Relaxed structures from a DFT study of Ta(NMe2)5 adsorbed on bare Rh(111)

They can include metastable forms and reference structures, such as a clean host or a free molecule. Learned potentials proposed many of the starting structures, and made any amorphous part.

A slab (C10H30N5Rh64Ta), relaxed in r2SCAN+rVV10 with the first 32 atoms held:
110
Lattice="10.7142 0 0 -5.3571 9.2788 0 0 0 30" pbc="T T F"
Rh 0 1.546 5
Rh 2.679 1.546 5
Rh 5.357 1.546 5
Rh 8.036 1.546 5
Rh -1.339 3.866 5
Rh 1.339 3.866 5
Rh 4.018 3.866 5
Rh 6.696 3.866 5
Rh -2.679 6.186 5
Rh 0 6.186 5
Rh 2.679 6.186 5
Rh 5.357 6.186 5
Rh -4.018 8.506 5
Rh -1.339 8.506 5
Rh 1.339 8.506 5
Rh 4.018 8.506 5
Rh 1.339 0.773 7.187
Rh 4.018 0.773 7.187
Rh 6.696 0.773 7.187
Rh 9.375 0.773 7.187
Rh 0 3.093 7.187
Rh 2.679 3.093 7.187
Rh 5.357 3.093 7.187
Rh 8.036 3.093 7.187
Rh -1.339 5.413 7.187
Rh 1.339 5.413 7.187
Rh 4.018 5.413 7.187
Rh 6.696 5.413 7.187
Rh -2.679 7.732 7.187
Rh 0 7.732 7.187
Rh 2.679 7.732 7.187
Rh 5.357 7.732 7.187
Rh 5.359 0.006 9.319
Rh 8.028 0.009 9.329
Rh -1.342 2.337 9.327
Rh 1.328 2.332 9.311
Rh 4.023 2.328 9.314
Rh 2.665 4.645 9.325
Rh 5.377 4.63 9.342
Rh -1.346 6.942 9.346
Rh 4.015 6.95 9.325
Rh 6.696 6.944 9.323
Rh -5.356 9.277 9.323
Rh -2.673 9.272 9.317
Rh 6.708 2.353 9.376
Rh -2.675 4.639 9.415
Rh -0.033 4.643 9.406
Rh 1.304 6.948 9.352
Rh 0.039 1.532 11.439
Rh 8.026 1.537 11.473
Rh 2.683 1.56 11.46
Rh 5.33 1.565 11.472
Rh 1.351 3.868 11.48
Rh 3.992 3.857 11.464
Rh 2.666 6.198 11.466
Rh 5.338 6.208 11.472
Rh -4.023 8.513 11.464
Rh -1.346 8.535 11.459
Rh 1.341 8.514 11.463
Rh 4.009 8.495 11.46
Rh -2.683 6.213 11.575
Rh -0.025 6.212 11.679
Rh -1.309 3.831 11.794
Rh 6.653 3.909 11.762
H 7.684 1.848 13.322
H 9.362 1.063 13.402
H -3.062 8.308 13.369
H 5.58 6.215 13.505
H 4.42 4.829 13.677
H -1.133 8.307 13.703
C 8.689 1.837 13.822
H 0.6 2.367 13.762
N -1.38 3.144 13.806
N -0.164 6.408 13.788
H 0.638 8.373 13.808
N 6.464 4.295 13.891
H 1.43 5.004 13.924
Ta -2.175 5.223 14.017
C 5.37 5.264 14.033
H 1.911 6.684 14.085
C -0.258 7.825 14.151
H 5.037 2.78 14.284
C 1.124 5.96 14.347
H -4.604 8.23 14.267
C -3.51 8.128 14.36
C -0.077 2.889 14.457
C 5.98 3.16 14.701
H 8.47 1.486 14.841
H 6.677 2.338 14.751
H 0.386 3.805 14.79
N -3.128 6.835 14.891
H -3.165 8.945 15.013
H 5.221 5.539 15.083
H -0.331 7.96 15.239
H -0.222 2.246 15.331
H 1.077 5.885 15.441
H 5.79 3.502 15.727
N -1.651 4.842 15.988
H 8.328 2.866 16.101
C -3.722 6.796 16.227
H 5.944 7.118 16.186
H -0.96 6.768 16.489
C -1.943 3.633 16.727
H 7.03 5.801 16.663
C -1.071 5.78 16.925
H -3.214 7.498 16.901
H -1.048 3.216 17.214
H -0.08 5.432 17.258
H 8.05 3.846 17.535
H -1.683 5.876 17.834

A slab (C10H30N5Rh64Ta), relaxed in r2SCAN+rVV10 with the first 32 atoms held:
110
Lattice="10.7142 0 0 -5.3571 9.2788 0 0 0 30" pbc="T T F"
Rh 0 1.546 5
Rh 2.679 1.546 5
Rh 5.357 1.546 5
Rh 8.036 1.546 5
Rh -1.339 3.866 5
Rh 1.339 3.866 5
Rh 4.018 3.866 5
Rh 6.696 3.866 5
Rh -2.679 6.186 5
Rh 0 6.186 5
Rh 2.679 6.186 5
Rh 5.357 6.186 5
Rh -4.018 8.506 5
Rh -1.339 8.506 5
Rh 1.339 8.506 5
Rh 4.018 8.506 5
Rh 1.339 0.773 7.187
Rh 4.018 0.773 7.187
Rh 6.696 0.773 7.187
Rh 9.375 0.773 7.187
Rh 0 3.093 7.187
Rh 2.679 3.093 7.187
Rh 5.357 3.093 7.187
Rh 8.036 3.093 7.187
Rh -1.339 5.413 7.187
Rh 1.339 5.413 7.187
Rh 4.018 5.413 7.187
Rh 6.696 5.413 7.187
Rh -2.679 7.732 7.187
Rh 0 7.732 7.187
Rh 2.679 7.732 7.187
Rh 5.357 7.732 7.187
Rh -1.338 2.318 9.323
Rh 1.345 2.313 9.317
Rh 4.02 2.326 9.318
Rh 6.689 2.329 9.329
Rh 2.684 4.648 9.313
Rh -2.682 4.657 9.327
Rh -0.011 4.652 9.311
Rh 1.326 6.965 9.324
Rh 4.038 6.95 9.342
Rh -2.685 9.262 9.346
Rh 2.677 9.27 9.325
Rh 5.357 9.264 9.323
Rh 5.369 4.673 9.376
Rh -4.014 6.96 9.415
Rh -1.372 6.963 9.406
Rh -0.034 9.268 9.351
Rh -1.299 3.852 11.439
Rh 8.027 1.537 11.461
Rh -0.004 1.555 11.463
Rh 2.673 1.577 11.458
Rh 5.359 1.555 11.463
Rh 1.344 3.88 11.46
Rh 3.991 3.885 11.472
Rh 6.687 3.858 11.473
Rh 0.013 6.188 11.479
Rh 2.653 6.177 11.464
Rh 1.328 8.518 11.466
Rh 3.999 8.528 11.473
Rh -4.02 8.534 11.575
Rh -1.362 8.532 11.68
Rh -2.648 6.151 11.793
Rh 5.314 6.23 11.761
H 6.329 4.187 13.323
H 0.974 1.354 13.374
H 7.997 3.383 13.4
H 4.273 8.562 13.49
H 2.909 1.351 13.708
H 3.097 7.188 13.675
H 4.68 1.411 13.806
C 7.334 4.164 13.821
H -0.758 4.645 13.756
N -2.721 5.463 13.804
N -1.486 8.727 13.789
N 5.136 6.634 13.889
H 0.104 7.318 13.917
Ta -3.493 7.549 14.019
C 4.052 7.615 14.024
H 0.591 8.996 14.077
C 3.783 0.866 14.153
H -0.556 1.284 14.289
H 3.691 5.141 14.298
C -0.197 8.275 14.342
C 0.538 1.177 14.37
C -1.418 5.195 14.448
C 4.641 5.511 14.708
H 7.114 3.814 14.841
H 5.326 4.679 14.76
H -0.931 6.107 14.758
N -4.439 9.162 14.9
H 0.894 1.994 15.02
H 3.909 7.903 15.072
H 3.717 1.002 15.241
H -1.567 4.571 15.334
H -0.24 8.199 15.437
H 4.46 5.862 15.734
N -2.967 7.158 15.988
H 6.993 5.19 16.103
H 9.999 0.171 16.205
C -5.025 9.123 16.239
H -2.257 9.078 16.489
C -3.27 5.953 16.728
H 5.724 8.127 16.673
H 0.846 0.543 16.912
C -2.375 8.091 16.924
H -2.379 5.529 17.215
H -1.387 7.733 17.254
H 6.726 6.174 17.536
H -2.984 8.192 17.835

A slab (C10H30N5Rh64Ta), relaxed in r2SCAN+rVV10 with the first 32 atoms held:
110
Lattice="10.7142 0 0 -5.3571 9.2788 0 0 0 30" pbc="T T F"
Rh 0 1.546 5
Rh 2.679 1.546 5
Rh 5.357 1.546 5
Rh 8.036 1.546 5
Rh -1.339 3.866 5
Rh 1.339 3.866 5
Rh 4.018 3.866 5
Rh 6.696 3.866 5
Rh -2.679 6.186 5
Rh 0 6.186 5
Rh 2.679 6.186 5
Rh 5.357 6.186 5
Rh -4.018 8.506 5
Rh -1.339 8.506 5
Rh 1.339 8.506 5
Rh 4.018 8.506 5
Rh 1.339 0.773 7.187
Rh 4.018 0.773 7.187
Rh 6.696 0.773 7.187
Rh 9.375 0.773 7.187
Rh 0 3.093 7.187
Rh 2.679 3.093 7.187
Rh 5.357 3.093 7.187
Rh 8.036 3.093 7.187
Rh -1.339 5.413 7.187
Rh 1.339 5.413 7.187
Rh 4.018 5.413 7.187
Rh 6.696 5.413 7.187
Rh -2.679 7.732 7.187
Rh 0 7.732 7.187
Rh 2.679 7.732 7.187
Rh 5.357 7.732 7.187
Rh 2.681 0.006 9.328
Rh 10.705 0.013 9.33
Rh -1.335 2.327 9.315
Rh 4.004 2.332 9.319
Rh 6.688 2.316 9.309
Rh -2.669 4.638 9.306
Rh 5.337 4.641 9.304
Rh -1.328 6.953 9.343
Rh 3.994 6.951 9.335
Rh 6.691 6.962 9.314
Rh 0.003 9.256 9.329
Rh 2.671 9.261 9.321
Rh 1.338 2.351 9.352
Rh 0.014 4.657 9.384
Rh 2.653 4.657 9.404
Rh 1.333 6.93 9.449
Rh 6.685 3.845 11.45
Rh -1.387 3.872 11.441
Rh -2.725 6.183 11.449
Rh 5.38 6.185 11.434
Rh -0.011 1.525 11.48
Rh 2.684 1.537 11.477
Rh 5.359 1.552 11.466
Rh 8.006 1.55 11.454
Rh 4.026 3.84 11.473
Rh -4.031 8.504 11.462
Rh -1.358 8.52 11.475
Rh 1.326 8.504 11.507
Rh 4.012 8.506 11.456
Rh 1.321 3.849 11.711
Rh -0.092 6.188 11.877
Rh 2.748 6.179 11.893
H 1.945 9.052 13.428
H 0.155 1.643 13.517
H -1.006 3.008 13.481
H 4.332 4.176 13.661
N 1.05 3.56 13.779
H 5.546 5.434 13.798
H -2.777 5.606 13.797
H -2.323 7.765 13.829
H -0.682 8.448 13.772
H 2.391 1.911 13.852
N 3.553 6.16 13.893
N -0.779 6.322 13.932
H 3.706 8.289 13.86
C -0.082 2.66 13.95
H 5.24 7.443 14.017
Ta 1.37 5.939 14.128
C 4.557 5.123 14.167
C -1.3 7.668 14.22
H -1.601 4.389 14.29
C 4.185 7.424 14.316
C 2.148 2.826 14.427
C -1.854 5.434 14.38
H 6.05 0.437 14.495
H 3.044 3.418 14.516
C 1.598 9.09 14.475
H 7.735 0.361 15.029
H -0.285 2.446 15.011
N 1.38 7.777 15.037
H 4.643 4.933 15.246
H -1.341 7.837 15.304
H 1.848 2.515 15.435
H -2.084 5.654 15.433
H 4.127 7.545 15.407
N 1.55 5.188 16.021
H -0.328 4.239 16.058
C 1.011 7.997 16.43
H 3.37 6.118 16.52
H 0.276 8.811 16.508
C 0.514 4.454 16.71
C 2.645 5.421 16.934
H 0.583 7.11 16.886
H 1.884 8.311 17.022
H 0.886 3.503 17.124
H 3.165 4.481 17.178
H 0.128 5.034 17.566
H 2.288 5.84 17.887

A slab (C10H30N5Rh64Ta), relaxed in r2SCAN+rVV10 with the first 32 atoms held:
110
Lattice="10.7142 0 0 -5.3571 9.2788 0 0 0 30" pbc="T T F"
Rh 0 1.546 5
Rh 2.679 1.546 5
Rh 5.357 1.546 5
Rh 8.036 1.546 5
Rh -1.339 3.866 5
Rh 1.339 3.866 5
Rh 4.018 3.866 5
Rh 6.696 3.866 5
Rh -2.679 6.186 5
Rh 0 6.186 5
Rh 2.679 6.186 5
Rh 5.357 6.186 5
Rh -4.018 8.506 5
Rh -1.339 8.506 5
Rh 1.339 8.506 5
Rh 4.018 8.506 5
Rh 1.339 0.773 7.187
Rh 4.018 0.773 7.187
Rh 6.696 0.773 7.187
Rh 9.375 0.773 7.187
Rh 0 3.093 7.187
Rh 2.679 3.093 7.187
Rh 5.357 3.093 7.187
Rh 8.036 3.093 7.187
Rh -1.339 5.413 7.187
Rh 1.339 5.413 7.187
Rh 4.018 5.413 7.187
Rh 6.696 5.413 7.187
Rh -2.679 7.732 7.187
Rh 0 7.732 7.187
Rh 2.679 7.732 7.187
Rh 5.357 7.732 7.187
Rh 2.671 0.003 9.336
Rh 5.353 0.003 9.33
Rh 8.033 0.002 9.344
Rh 10.707 0.003 9.345
Rh 1.334 2.322 9.334
Rh 4.015 2.322 9.337
Rh 6.694 2.325 9.344
Rh 9.368 2.322 9.333
Rh -0.006 4.643 9.332
Rh 2.677 4.641 9.331
Rh 5.354 4.643 9.344
Rh 8.028 4.641 9.346
Rh -1.344 6.961 9.332
Rh 1.336 6.963 9.335
Rh 4.014 6.964 9.342
Rh 6.689 6.962 9.336
Rh 5.342 1.548 11.487
Rh -0.005 1.554 11.488
Rh 2.669 1.551 11.494
Rh 8.026 1.552 11.487
Rh -1.337 3.872 11.486
Rh 1.336 3.874 11.485
Rh 3.995 3.87 11.494
Rh 6.685 3.868 11.533
Rh -2.682 6.199 11.487
Rh -0.009 6.191 11.493
Rh 2.664 6.182 11.486
Rh 5.35 6.192 11.486
Rh -4.016 8.509 11.494
Rh -1.354 8.506 11.485
Rh 1.32 8.505 11.486
Rh 4.012 8.509 11.532
H 6.393 3.831 13.437
H 4.251 8.565 13.45
H -0.329 3.764 14.012
H 0.244 8.632 14.018
H 5.452 1.114 14.104
H -0.171 2.004 14.113
H 8.058 4.042 14.118
H 2.583 8.36 14.12
C 7.007 4.021 14.395
C 3.632 8.379 14.404
C 5.449 0.204 14.71
C -0.173 2.919 14.711
H 6.674 5.026 14.695
H 3.961 7.375 14.71
H 0.645 0.056 14.905
H 4.634 3.065 14.886
H 4.444 0.075 15.141
H 0.831 3.058 15.142
N 9.289 0.109 15.359
N 6.703 3.016 15.35
N 6.474 0.247 15.724
N -1.199 2.877 15.726
H -1.396 4.991 15.748
C 10.681 0.002 15.77
C 5.309 3.124 15.755
H 1.313 7.413 15.752
Ta 7.995 1.562 16.027
H 5.129 4.093 16.238
H 5.501 8.313 16.26
H 5.04 2.33 16.449
C -1.232 4.149 16.436
C 1.15 8.257 16.438
H 0.233 0.799 16.462
H -0.274 4.33 16.944
H 0.191 8.078 16.946
H -2.027 4.162 17.184
H 1.944 8.245 17.186
N 7.993 1.565 18.007
H 5.946 1.131 18.21
H -0.676 2.001 18.212
C 6.816 1.345 18.829
C 9.168 1.786 18.83
H 9.387 0.903 19.445
H 6.597 2.228 19.445
H 6.969 0.497 19.511
H 9.014 2.634 19.512

A slab (C10H30N5Rh64Ta), relaxed in r2SCAN+rVV10 with the first 32 atoms held:
110
Lattice="10.7142 0 0 -5.3571 9.2788 0 0 0 30" pbc="T T F"
Rh 0 1.546 5
Rh 2.679 1.546 5
Rh 5.357 1.546 5
Rh 8.036 1.546 5
Rh -1.339 3.866 5
Rh 1.339 3.866 5
Rh 4.018 3.866 5
Rh 6.696 3.866 5
Rh -2.679 6.186 5
Rh 0 6.186 5
Rh 2.679 6.186 5
Rh 5.357 6.186 5
Rh -4.018 8.506 5
Rh -1.339 8.506 5
Rh 1.339 8.506 5
Rh 4.018 8.506 5
Rh 1.339 0.773 7.187
Rh 4.018 0.773 7.187
Rh 6.696 0.773 7.187
Rh 9.375 0.773 7.187
Rh 0 3.093 7.187
Rh 2.679 3.093 7.187
Rh 5.357 3.093 7.187
Rh 8.036 3.093 7.187
Rh -1.339 5.413 7.187
Rh 1.339 5.413 7.187
Rh 4.018 5.413 7.187
Rh 6.696 5.413 7.187
Rh -2.679 7.732 7.187
Rh 0 7.732 7.187
Rh 2.679 7.732 7.187
Rh 5.357 7.732 7.187
Rh 5.339 0.014 9.323
Rh 8.047 0.014 9.326
Rh 6.689 2.31 9.332
Rh -0.002 4.617 9.316
Rh 2.67 4.621 9.313
Rh 5.347 4.641 9.328
Rh 8.033 4.636 9.327
Rh -4.021 6.99 9.337
Rh -1.348 6.974 9.316
Rh 1.335 6.969 9.311
Rh 4.02 6.974 9.323
Rh 0.011 0.024 9.405
Rh 2.664 0.011 9.362
Rh 1.339 2.299 9.377
Rh 4.027 2.313 9.36
Rh 9.364 2.295 9.402
Rh 1.337 8.451 11.442
Rh -1.356 3.879 11.471
Rh 1.321 3.877 11.461
Rh 3.992 3.868 11.47
Rh 6.682 3.92 11.451
Rh -2.662 6.179 11.461
Rh 0.003 6.179 11.457
Rh 2.658 6.186 11.462
Rh 5.337 6.193 11.461
Rh -1.328 8.496 11.473
Rh 3.993 8.504 11.476
Rh 5.372 1.561 11.586
Rh 7.96 1.552 11.629
Rh 2.726 1.536 11.667
Rh -4.018 8.483 11.673
Rh -0.052 1.567 11.782
N 6.576 1.499 13.272
H 3.976 3.671 13.447
H 1.365 8.658 13.549
H 6.589 3.602 13.622
H -2.645 6.498 13.645
H 5.807 6.3 13.677
N -3.944 8.188 13.744
H -1.473 3.562 13.768
H 2.726 4.91 13.849
H 4.701 7.667 13.841
Ta 1.809 1.211 13.932
N -0.146 1.921 13.928
H 0.254 4.001 13.866
H -1.819 8.057 13.876
C 6.4 0.291 14.086
C -2.716 7.491 14.145
H 8.629 1.212 14.217
C 6.486 2.65 14.17
C -0.503 3.31 14.236
C 3.295 4.048 14.238
C 5.679 7.299 14.152
H 5.35 0.167 14.364
H 9.868 0.016 14.521
C 9.618 1.062 14.64
H 5.519 2.66 14.681
N 2.455 2.979 14.721
H 7.277 2.613 14.932
H 6.997 0.345 15.008
H 3.956 4.422 15.037
H 5.685 7.124 15.238
H -2.704 7.305 15.226
H -0.619 3.441 15.32
H 9.61 1.314 15.711
N 2.421 0.54 15.786
H 4.258 1.544 15.877
H 1.531 4.353 16.024
C 2.013 3.367 16.058
H -4.767 8.883 16.245
C 3.669 0.829 16.45
H 1.306 2.651 16.474
H -1.081 9.195 16.578
H 2.864 3.45 16.747
C -3.793 9.084 16.687
H -3.362 8.123 17.012
H 3.507 1.242 17.458
H 1.391 0.39 17.606

A slab (C10H30N5Rh64Ta), relaxed in rev-vdW-DF2 with the first 32 atoms held:
110
Lattice="10.7806 0 0 -5.3903 9.3363 0 0 0 30.186" pbc="T T F"
Rh 0 1.556 5.031
Rh 2.696 1.556 5.031
Rh 5.39 1.556 5.031
Rh 8.086 1.556 5.031
Rh -1.347 3.89 5.031
Rh 1.347 3.89 5.031
Rh 4.043 3.89 5.031
Rh 6.737 3.89 5.031
Rh -2.696 6.224 5.031
Rh 0 6.224 5.031
Rh 2.696 6.224 5.031
Rh 5.39 6.224 5.031
Rh -4.043 8.559 5.031
Rh -1.347 8.559 5.031
Rh 1.347 8.559 5.031
Rh 4.043 8.559 5.031
Rh 1.347 0.778 7.232
Rh 4.043 0.778 7.232
Rh 6.737 0.778 7.232
Rh 9.433 0.778 7.232
Rh 0 3.112 7.232
Rh 2.696 3.112 7.232
Rh 5.39 3.112 7.232
Rh 8.086 3.112 7.232
Rh -1.347 5.447 7.232
Rh 1.347 5.447 7.232
Rh 4.043 5.447 7.232
Rh 6.738 5.447 7.232
Rh -2.696 7.78 7.232
Rh 0 7.78 7.232
Rh 2.696 7.78 7.232
Rh 5.39 7.78 7.232
Rh 1.351 2.33 9.374
Rh 4.044 2.341 9.38
Rh 6.731 2.344 9.389
Rh 9.432 2.334 9.379
Rh -2.699 4.684 9.388
Rh -0.01 4.682 9.37
Rh 2.7 4.677 9.374
Rh 5.399 4.703 9.435
Rh 1.335 7.008 9.384
Rh 4.062 6.994 9.405
Rh -2.701 9.32 9.41
Rh -0.035 9.325 9.412
Rh 2.692 9.328 9.383
Rh 5.391 9.323 9.382
Rh -4.041 7 9.481
Rh -1.383 7.006 9.468
Rh 8.082 1.548 11.533
Rh -0.002 1.567 11.528
Rh 2.688 1.586 11.527
Rh 5.393 1.565 11.535
Rh -1.305 3.874 11.509
Rh 1.353 3.901 11.534
Rh 4.015 3.908 11.545
Rh 6.726 3.882 11.539
Rh 0.015 6.223 11.549
Rh 2.67 6.216 11.536
Rh 1.339 8.572 11.535
Rh 4.028 8.587 11.542
Rh -4.04 8.589 11.649
Rh -1.369 8.581 11.747
Rh 5.346 6.278 11.837
Rh -2.665 6.189 11.874
H 6.299 4.284 13.395
H 1.067 1.34 13.505
H 7.943 3.392 13.453
H 4.374 8.668 13.561
H -0.811 4.588 13.819
H 3.145 7.321 13.763
H 3.032 1.339 13.854
H 4.815 1.336 13.915
C 7.308 4.201 13.894
N -2.754 5.474 13.896
N -1.457 8.732 13.881
N 5.176 6.709 13.984
H 0.071 7.24 13.969
Ta -3.479 7.58 14.129
C 4.118 7.727 14.109
H 0.647 8.905 14.126
C 3.901 0.814 14.277
H 3.675 5.261 14.417
C -0.176 8.216 14.407
C 0.657 1.181 14.521
H -0.443 1.333 14.469
C -1.457 5.14 14.535
C 4.647 5.604 14.818
H 7.08 3.832 14.914
H 5.308 4.743 14.874
H -0.934 6.03 14.878
N -4.395 9.203 15.04
H 1.064 1.986 15.169
H 3.981 8.033 15.162
H 3.869 0.926 15.379
H -1.626 4.483 15.405
H -0.198 8.139 15.51
H 4.484 5.974 15.85
N -2.953 7.156 16.101
H 7.038 5.189 16.213
H 10.138 0.169 16.354
C -4.982 9.163 16.384
H -2.217 9.078 16.611
C -3.259 5.943 16.837
H 5.822 8.157 16.817
C -2.333 8.078 17.039
H 0.935 0.523 17.064
H -2.357 5.496 17.303
H -1.332 7.707 17.342
H 6.823 6.172 17.671
H -2.923 8.17 17.972

A slab (C10H30N5Rh64Ta), relaxed in vdW-DF2 with the first 32 atoms held:
110
Lattice="11.1738 0 0 -5.5869 9.6768 0 0 0 31.287" pbc="T T F"
Rh 0 1.612 5.214
Rh 2.794 1.612 5.214
Rh 5.587 1.612 5.214
Rh 8.381 1.612 5.214
Rh -1.396 4.032 5.214
Rh 1.396 4.032 5.214
Rh 4.19 4.032 5.214
Rh 6.983 4.032 5.214
Rh -2.794 6.451 5.214
Rh 0 6.451 5.214
Rh 2.794 6.451 5.214
Rh 5.587 6.451 5.214
Rh -4.19 8.871 5.214
Rh -1.396 8.871 5.214
Rh 1.396 8.871 5.214
Rh 4.19 8.871 5.214
Rh 1.396 0.806 7.495
Rh 4.19 0.806 7.495
Rh 6.983 0.806 7.495
Rh 9.777 0.806 7.495
Rh 0 3.226 7.495
Rh 2.794 3.226 7.495
Rh 5.587 3.226 7.495
Rh 8.381 3.226 7.495
Rh -1.396 5.645 7.495
Rh 1.396 5.645 7.495
Rh 4.19 5.645 7.495
Rh 6.983 5.645 7.495
Rh -2.794 8.064 7.495
Rh 0 8.064 7.495
Rh 2.794 8.064 7.495
Rh 5.587 8.064 7.495
Rh 1.4 2.412 9.708
Rh 4.192 2.422 9.714
Rh 6.973 2.426 9.713
Rh 9.772 2.418 9.707
Rh 2.799 4.849 9.712
Rh -2.799 4.865 9.729
Rh -0.014 4.857 9.707
Rh 1.382 7.266 9.725
Rh -5.573 9.654 9.719
Rh 2.791 9.664 9.715
Rh 5.596 4.879 9.765
Rh 4.221 7.249 9.753
Rh -1.437 7.268 9.829
Rh -2.8 9.65 9.76
Rh -0.043 9.658 9.765
Rh -4.177 7.254 9.861
Rh -0.007 1.622 11.926
Rh 5.597 1.631 11.95
Rh 8.375 1.606 11.944
Rh 2.776 1.652 11.932
Rh -1.361 4.014 11.912
Rh 6.96 4.031 11.92
Rh 4.184 8.903 11.939
Rh 1.4 4.045 11.954
Rh 4.172 4.054 11.959
Rh 2.776 6.445 11.957
Rh 0.016 6.453 11.971
Rh 1.399 8.885 11.953
Rh -4.186 8.862 12.135
Rh -1.428 8.918 12.257
Rh 5.554 6.493 12.373
Rh -2.755 6.409 12.452
H 0.919 1.159 14.069
H 7.05 4.144 14.087
H 8.718 3.58 14.292
H 2.939 1.307 14.373
H 4.361 8.645 14.397
H -0.61 5.127 14.483
N -2.684 5.687 14.543
H 3.32 7.213 14.516
N -1.604 9.108 14.461
H 4.686 1.454 14.567
N 5.411 6.774 14.613
H 0.095 7.797 14.606
C 7.971 4.293 14.656
Ta -3.668 7.773 14.779
H 0.472 9.498 14.8
C 3.807 0.864 14.855
C 4.243 7.678 14.883
H -0.569 1.127 15.027
H 4.062 5.158 14.99
C -0.269 8.725 15.034
C 0.525 1.027 15.075
H 5.749 4.725 15.209
C -1.321 5.586 15.178
C 5.034 5.518 15.343
H -0.955 6.55 15.485
N -4.67 9.401 15.645
H 0.904 1.853 15.699
H 7.765 4.03 15.702
H 3.681 0.96 15.941
H 4.13 7.833 15.962
H -1.378 4.951 16.068
H -0.324 8.629 16.126
H 4.947 5.735 16.418
N -3.115 7.42 16.783
H 7.345 5.421 16.943
C -5.264 9.388 17.009
H 4.853 9.674 16.96
H -2.446 9.383 17.268
C -3.336 6.178 17.54
H 5.978 8.41 17.475
H 0.82 0.449 17.652
C -2.514 8.395 17.711
H -2.399 5.761 17.938
H -1.501 8.073 17.997
H 7.189 6.383 18.406
H -3.095 8.474 18.64

A slab (C10H30N5Rh64Ta), relaxed in rev-vdW-DF2 with the first 32 atoms held:
110
Lattice="10.7806 0 0 -5.3903 9.3363 0 0 0 30.186" pbc="T T F"
Rh 0 1.556 5.031
Rh 2.696 1.556 5.031
Rh 5.39 1.556 5.031
Rh 8.086 1.556 5.031
Rh -1.347 3.89 5.031
Rh 1.347 3.89 5.031
Rh 4.043 3.89 5.031
Rh 6.737 3.89 5.031
Rh -2.696 6.224 5.031
Rh 0 6.224 5.031
Rh 2.696 6.224 5.031
Rh 5.39 6.224 5.031
Rh -4.043 8.559 5.031
Rh -1.347 8.559 5.031
Rh 1.347 8.559 5.031
Rh 4.043 8.559 5.031
Rh 1.347 0.778 7.232
Rh 4.043 0.778 7.232
Rh 6.737 0.778 7.232
Rh 9.433 0.778 7.232
Rh 0 3.112 7.232
Rh 2.696 3.112 7.232
Rh 5.39 3.112 7.232
Rh 8.086 3.112 7.232
Rh -1.347 5.447 7.232
Rh 1.347 5.447 7.232
Rh 4.043 5.447 7.232
Rh 6.738 5.447 7.232
Rh -2.696 7.78 7.232
Rh 0 7.78 7.232
Rh 2.696 7.78 7.232
Rh 5.39 7.78 7.232
Rh 2.68 0.013 9.424
Rh 5.373 0.015 9.384
Rh 8.095 0.015 9.389
Rh 1.346 2.315 9.44
Rh 4.052 2.326 9.418
Rh 6.731 2.325 9.395
Rh -0.003 4.649 9.376
Rh 2.686 4.653 9.373
Rh 5.38 4.672 9.383
Rh 8.082 4.667 9.382
Rh -4.047 7.036 9.4
Rh -1.357 7.018 9.376
Rh 1.342 7.011 9.37
Rh 4.043 7.019 9.383
Rh 0.011 0.026 9.47
Rh 9.422 2.309 9.463
Rh -1.367 3.908 11.538
Rh 1.331 3.904 11.534
Rh 4.02 3.895 11.533
Rh 6.723 3.948 11.518
Rh -2.681 6.218 11.528
Rh 0.001 6.22 11.531
Rh 2.677 6.225 11.535
Rh 5.371 6.232 11.528
Rh 1.346 8.503 11.51
Rh -1.336 8.552 11.543
Rh 4.018 8.557 11.55
Rh 2.74 1.552 11.737
Rh 5.402 1.57 11.657
Rh 8.006 1.564 11.702
Rh -4.041 8.54 11.75
Rh -0.049 1.583 11.859
N 6.606 1.511 13.358
H 3.963 3.706 13.536
H 1.356 8.716 13.626
H 6.615 3.623 13.703
H 5.874 6.362 13.802
H -2.625 6.586 13.754
N -3.953 8.264 13.839
H -1.478 3.602 13.869
Ta 1.808 1.231 14.031
N -0.153 1.946 14.019
H 0.262 4.033 13.963
H 2.721 4.951 13.975
H 4.753 7.731 13.953
H -1.816 8.168 13.968
C 6.439 0.298 14.177
H 8.674 1.252 14.298
C 6.513 2.667 14.259
C -0.502 3.341 14.337
C 5.742 7.371 14.269
C -2.71 7.587 14.251
C 3.297 4.078 14.351
H 5.387 0.176 14.477
H 9.906 0.029 14.588
C 9.668 1.084 14.723
H 5.538 2.677 14.774
N 2.458 3.006 14.84
H 7.308 2.633 15.028
H 7.059 0.347 15.093
H 3.976 4.447 15.15
H -2.695 7.413 15.342
H -0.614 3.466 15.432
H 5.754 7.214 15.365
H 9.661 1.325 15.805
N 2.396 0.568 15.909
H 4.265 1.534 15.968
C 2.026 3.396 16.185
H 1.545 4.392 16.153
H -4.851 9.006 16.388
C 3.664 0.829 16.556
H 1.313 2.68 16.612
H -1.135 9.232 16.677
C -3.858 9.18 16.818
H 2.89 3.48 16.871
H -3.442 8.197 17.13
H 3.525 1.251 17.573
H 1.388 0.427 17.753
